Relaxed structures: P63mc ZnO(11-20) on Fm-3m CaF2(110)

2 cells of ZnO(11-20) on 3 of CaF2(110), with [0001] along [001]; the film is strained by +4.3% and +2.8% in the plane and −3.5% along its normal. The learned potential PET-MAD placed the film on the substrate, for up to three pairs of terminations. DFT then relaxed up to 6 Å on each side of the interface, with the rest of the substrate held and the rest of the film rigid, and the same atoms of each slab alone.

The interface (30 Ca, 60 F, 56 O and 56 Zn atoms), relaxed in r2SCAN+rVV10:
202
Lattice="0 5.4269 0 -11.5121 0 0 0 0 53.76" pbc="T T F"
F -11.509 1.426 7.076
F -7.672 1.426 7.076
F -3.835 1.426 7.076
F -11.509 4 7.084
F -7.671 4 7.084
F -3.834 4 7.084
Ca -9.591 2.713 7.264
Ca -5.753 2.713 7.264
Ca -1.916 2.713 7.264
Ca -11.511 0 8.935
Ca -7.673 0 8.935
Ca -3.836 0 8.935
F -9.591 1.349 9.039
F -5.754 1.349 9.039
F -1.917 1.349 9.039
F -9.591 4.078 9.04
F -5.754 4.078 9.04
F -1.916 4.078 9.04
F -11.511 1.355 10.922
F -7.673 1.355 10.922
F -3.836 1.355 10.922
F -7.674 4.071 10.923
F -3.836 4.071 10.923
F 0.001 4.071 10.923
Ca -9.593 2.713 10.958
Ca -5.755 2.713 10.958
Ca -1.918 2.713 10.958
Ca -7.675 0 12.852
Ca -3.837 0 12.852
Ca 0 0 12.852
F -9.593 1.357 12.852
F -5.756 1.357 12.852
F -1.919 1.357 12.852
F -9.593 4.07 12.852
F -5.756 4.07 12.852
F -1.919 4.07 12.852
F -7.675 1.357 14.771
F -3.837 1.357 14.771
F 0 1.357 14.771
Ca -9.593 2.713 14.771
Ca -5.756 2.713 14.771
Ca -1.919 2.713 14.771
F -7.675 4.07 14.771
F -3.837 4.07 14.771
F 0 4.07 14.771
Ca -7.675 0 16.689
Ca -3.837 0 16.689
Ca 0 0 16.689
F -9.593 1.357 16.689
F -5.756 1.357 16.689
F -1.919 1.357 16.689
F -9.593 4.07 16.689
F -5.756 4.07 16.689
F -1.919 4.07 16.689
F -7.675 1.357 18.608
F -3.837 1.357 18.608
F 0 1.357 18.608
Ca -9.593 2.713 18.608
Ca -5.756 2.713 18.608
Ca -1.919 2.713 18.608
F -7.675 4.07 18.608
F -3.837 4.07 18.608
F 0 4.07 18.608
Ca -7.68 0.008 20.528
F -5.79 1.338 20.53
F -1.863 1.338 20.548
F -9.627 1.387 20.525
F -2.028 4.037 20.519
F -9.533 4.101 20.51
Ca -11.506 5.417 20.519
Ca -3.83 5.408 20.503
F -5.71 4.046 20.555
F -0.082 3.935 22.159
F -3.816 1.255 22.359
Ca -9.63 2.833 22.439
F -7.818 1.38 22.459
Ca -5.765 2.606 22.456
Ca -1.879 2.625 22.488
F -7.554 4.06 22.454
F -11.433 1.331 22.593
F -3.817 3.91 22.628
F -9.733 4.48 23.94
F -5.732 1.082 24.072
Ca -3.984 5.242 24.345
Ca -7.716 5.424 24.287
F -2.173 1.114 24.357
F -1.083 3.832 24.547
Ca -11.447 0.359 24.57
F -5.907 3.951 24.743
F -9.441 1.494 24.942
O -2.947 4.448 26.442
O -6.82 1.625 26.547
O -0.798 1.596 26.542
Zn -1.22 3.474 26.492
O -8.456 4.51 26.505
Zn -6.785 3.513 26.574
Zn -2.501 0.836 26.806
Zn -8.591 0.994 26.797
Zn -9.596 3.736 27.887
O -0.009 4.35 27.877
Zn -5.724 0.923 27.955
O -3.827 1.651 27.972
Zn -3.885 3.658 27.975
O -5.71 4.358 28.017
Zn -11.42 0.92 28.125
O -9.657 1.756 28.179
Zn -0.962 3.658 29.525
O -2.834 4.364 29.547
Zn -2.874 0.937 29.613
O -6.713 1.666 29.579
O -1.018 1.655 29.601
Zn -6.753 3.67 29.567
O -8.616 4.397 29.56
Zn -8.56 0.964 29.657
Zn -11.488 0.945 31.141
Zn -5.732 0.944 31.129
O -3.876 1.665 31.132
Zn -9.615 3.67 31.107
Zn -3.856 3.67 31.112
O -11.487 4.368 31.097
O -5.718 4.37 31.125
O -9.64 1.67 31.159
Zn -8.615 0.951 32.68
Zn -2.859 0.951 32.68
O -6.749 1.655 32.679
O -0.993 1.655 32.679
Zn -6.738 3.664 32.681
Zn -0.982 3.664 32.681
O -8.6 4.367 32.681
O -2.844 4.367 32.681
Zn -11.493 0.951 34.239
Zn -5.737 0.951 34.239
O -9.627 1.655 34.239
O -3.871 1.655 34.239
Zn -9.616 3.664 34.24
Zn -3.86 3.664 34.24
O -11.478 4.367 34.24
O -5.722 4.367 34.24
Zn -8.615 0.951 35.798
Zn -2.859 0.951 35.798
O -6.749 1.655 35.798
O -0.993 1.655 35.798
Zn -6.738 3.664 35.799
Zn -0.982 3.664 35.799
O -8.6 4.367 35.799
O -2.844 4.367 35.799
Zn -11.493 0.951 37.357
Zn -5.737 0.951 37.357
O -9.627 1.655 37.357
O -3.871 1.655 37.357
Zn -9.616 3.664 37.358
Zn -3.86 3.664 37.358
O -11.478 4.367 37.358
O -5.722 4.367 37.358
Zn -8.615 0.951 38.917
Zn -2.859 0.951 38.917
O -6.749 1.655 38.916
O -0.993 1.655 38.916
Zn -6.738 3.664 38.917
Zn -0.982 3.664 38.917
O -8.6 4.367 38.918
O -2.844 4.367 38.918
Zn -11.493 0.951 40.476
Zn -5.737 0.951 40.476
O -9.627 1.655 40.475
O -3.871 1.655 40.475
Zn -9.616 3.664 40.477
Zn -3.86 3.664 40.477
O -11.478 4.367 40.477
O -5.722 4.367 40.477
Zn -8.615 0.951 42.035
Zn -2.859 0.951 42.035
O -6.749 1.655 42.035
O -0.993 1.655 42.035
Zn -6.738 3.664 42.036
Zn -0.982 3.664 42.036
O -8.6 4.367 42.036
O -2.844 4.367 42.036
Zn -11.477 0.935 43.558
Zn -5.721 0.935 43.558
O -9.617 1.645 43.594
O -3.861 1.645 43.594
Zn -9.63 3.649 43.56
Zn -3.873 3.649 43.56
O -11.49 4.357 43.594
O -5.734 4.357 43.594
Zn -8.572 0.938 45.203
Zn -2.816 0.938 45.203
O -6.728 1.65 45.155
O -0.972 1.65 45.155
Zn -6.778 3.651 45.203
Zn -1.022 3.651 45.203
O -8.621 4.363 45.157
O -2.865 4.363 45.157
Zn -11.255 0.795 46.42
Zn -5.5 0.795 46.42
Zn -9.851 3.509 46.423
Zn -4.095 3.509 46.423
O -9.623 1.679 46.659
O -3.866 1.679 46.659
O -11.485 4.391 46.66
O -5.729 4.391 46.66

The strained slab of P63mc ZnO(11-20) alone (56 O and 56 Zn atoms), relaxed in r2SCAN+rVV10:
112
Lattice="0 5.4269 0 -11.5121 0 0 0 0 33.6" pbc="T T F"
O -6.749 1.675 6.721
O -0.993 1.675 6.721
O -8.611 4.388 6.722
O -2.855 4.388 6.722
Zn -8.382 0.791 6.963
Zn -2.626 0.791 6.963
Zn -6.977 3.506 6.958
Zn -1.221 3.506 6.958
Zn -11.456 0.933 8.178
Zn -5.699 0.933 8.178
O -9.612 1.645 8.228
O -3.856 1.645 8.228
Zn -9.661 3.647 8.178
Zn -3.905 3.647 8.178
O -11.504 4.358 8.226
O -5.748 4.358 8.226
Zn -8.605 0.93 9.825
Zn -2.849 0.93 9.825
O -6.745 1.64 9.786
O -0.989 1.64 9.786
Zn -6.755 3.644 9.824
Zn -0.998 3.644 9.824
O -8.615 4.352 9.786
O -2.859 4.352 9.786
Zn -11.496 0.937 11.339
Zn -5.74 0.937 11.339
O -9.639 1.648 11.35
O -3.883 1.648 11.35
Zn -9.621 3.652 11.34
Zn -3.865 3.652 11.34
O -11.479 4.36 11.35
O -5.723 4.36 11.35
Zn -8.621 0.938 12.898
Zn -2.865 0.938 12.898
O -6.755 1.642 12.898
O -0.999 1.642 12.898
Zn -6.743 3.652 12.899
Zn -0.987 3.652 12.899
O -8.605 4.354 12.899
O -2.849 4.354 12.899
Zn -11.499 0.938 14.458
Zn -5.743 0.938 14.458
O -9.633 1.642 14.457
O -3.877 1.642 14.457
Zn -9.621 3.652 14.458
Zn -3.865 3.652 14.458
O -11.483 4.354 14.459
O -5.727 4.354 14.459
Zn -8.621 0.938 16.017
Zn -2.865 0.938 16.017
O -6.755 1.642 16.016
O -0.999 1.642 16.016
Zn -6.743 3.652 16.018
Zn -0.987 3.652 16.018
O -8.605 4.354 16.018
O -2.849 4.354 16.018
Zn -11.499 0.938 17.576
Zn -5.743 0.938 17.576
O -9.633 1.642 17.576
O -3.877 1.642 17.576
Zn -9.621 3.652 17.577
Zn -3.865 3.652 17.577
O -11.483 4.354 17.577
O -5.727 4.354 17.577
Zn -8.621 0.938 19.135
Zn -2.865 0.938 19.135
O -6.755 1.642 19.135
O -0.999 1.642 19.135
Zn -6.743 3.652 19.136
Zn -0.987 3.652 19.136
O -8.605 4.354 19.136
O -2.849 4.354 19.136
Zn -11.499 0.938 20.695
Zn -5.743 0.938 20.695
O -9.633 1.642 20.694
O -3.877 1.642 20.694
Zn -9.621 3.652 20.695
Zn -3.865 3.652 20.695
O -11.483 4.354 20.696
O -5.727 4.354 20.696
Zn -8.621 0.938 22.254
Zn -2.865 0.938 22.254
O -6.755 1.642 22.253
O -0.999 1.642 22.253
Zn -6.743 3.652 22.255
Zn -0.987 3.652 22.255
O -8.605 4.354 22.255
O -2.849 4.354 22.255
Zn -11.482 0.922 23.777
Zn -5.726 0.922 23.777
O -9.623 1.633 23.813
O -3.866 1.633 23.813
Zn -9.635 3.637 23.779
Zn -3.879 3.637 23.779
O -11.495 4.345 23.813
O -5.739 4.345 23.813
Zn -8.577 0.925 25.421
Zn -2.821 0.925 25.421
O -6.734 1.638 25.374
O -0.978 1.638 25.374
Zn -6.784 3.639 25.421
Zn -1.028 3.639 25.421
O -8.627 4.35 25.375
O -2.87 4.35 25.375
Zn -11.261 0.782 26.638
Zn -5.505 0.782 26.638
Zn -9.856 3.497 26.642
Zn -4.1 3.497 26.642
O -9.628 1.666 26.878
O -3.872 1.666 26.878
O -11.49 4.378 26.878
O -5.734 4.378 26.878
